Relaxed surfaces of NiTiO3 (R-3)

Miller indices refer to the conventional cell with roughly a = 5.0 Å, c = 13.8 Å. A slab's termination, or an adsorbate's site, needn't be the most stable one. Unless it was free, the lattice is the bulk crystal's, which may come from another functional.

A (2-1-13) slab (20 Ni, 60 O and 20 Ti atoms), relaxed in r2SCAN:
100
Lattice="8.7029 0 0 -2.901 10.4393 0 0 0 25.4991" pbc="T T F"
Ni 5.68 0.017 7.791
Ni 4.229 5.237 7.791
O 4.303 3.394 7.972
O 2.852 8.614 7.972
O 1.545 0.878 8.222
O 7.502 3.336 8.173
O 0.094 6.098 8.222
O 6.051 8.556 8.173
O 1.402 3.349 8.291
O -0.049 8.569 8.291
Ti -0.049 1.935 8.449
Ti -1.499 7.155 8.449
Ti 2.867 2.293 8.54
Ti 1.417 7.513 8.54
O 7.325 0.547 8.595
O 4.195 0.746 8.588
O 5.875 5.766 8.595
O 2.744 5.966 8.588
Ni 5.902 3.715 9.245
Ni 4.451 8.934 9.245
Ni 0.061 4.443 9.311
Ni -1.389 9.663 9.311
O -0.051 2.119 10.297
O -1.502 7.338 10.297
Ti 4.298 0.535 10.427
O 3.016 2.191 10.387
Ti 2.848 5.755 10.427
O 1.565 7.411 10.387
O 5.737 2.104 10.475
O 4.286 7.324 10.475
O 4.414 4.698 10.633
O 2.964 9.917 10.633
Ti 7.183 0.967 10.735
O 7.128 4.621 10.713
Ti 5.732 6.187 10.735
O 5.678 9.841 10.713
O 1.469 4.612 10.85
O 0.018 9.832 10.85
Ni 1.432 2.647 11.548
Ni -0.019 7.867 11.548
Ni 4.363 3.006 11.743
Ni 2.912 8.225 11.743
O 4.271 1.039 12.443
O 2.821 6.258 12.443
Ti 7.278 4.502 12.548
Ti 5.828 9.722 12.548
O 1.351 0.909 12.646
O 7.389 0.906 12.572
O -0.099 6.129 12.646
O 5.939 6.126 12.572
O 0.099 3.484 12.853
O 2.764 3.487 12.927
O -1.351 8.704 12.853
O 1.313 8.707 12.927
Ti 1.425 5.111 12.951
Ti -0.026 10.331 12.951
O 5.882 3.355 13.056
O 4.432 8.574 13.056
Ni 5.791 1.387 13.756
Ni 4.34 6.607 13.756
Ni 0.019 1.746 13.952
Ni -1.432 6.966 13.952
O 7.234 5 14.649
O 5.784 10.22 14.649
Ti 2.971 3.426 14.765
O 1.575 4.992 14.786
Ti 1.52 8.646 14.765
O 0.124 10.211 14.786
O 4.289 4.915 14.866
O 2.838 10.135 14.866
O 4.417 2.289 15.024
O 2.966 7.509 15.024
O 7.138 2.202 15.112
Ti 5.855 3.858 15.072
O 5.687 7.422 15.112
Ti 4.405 9.078 15.072
O 1.502 2.275 15.203
O 0.051 7.494 15.203
Ni -0.061 5.17 16.188
Ni -1.512 10.39 16.188
Ni 4.252 0.679 16.254
Ni 2.801 5.898 16.254
O 5.959 3.647 16.911
O 2.828 3.847 16.904
O 4.508 8.867 16.911
O 1.377 9.066 16.904
Ti 7.286 2.1 16.959
Ti 1.499 2.458 17.05
Ti 5.836 7.32 16.959
Ti 0.049 7.678 17.05
O 0.049 1.044 17.208
O -1.402 6.264 17.208
O 2.652 1.057 17.326
O -0.094 3.515 17.277
O 1.201 6.277 17.326
O -1.545 8.735 17.277
O 5.85 0.999 17.527
O 4.4 6.219 17.527
Ni 4.474 4.376 17.708
Ni 3.023 9.595 17.708
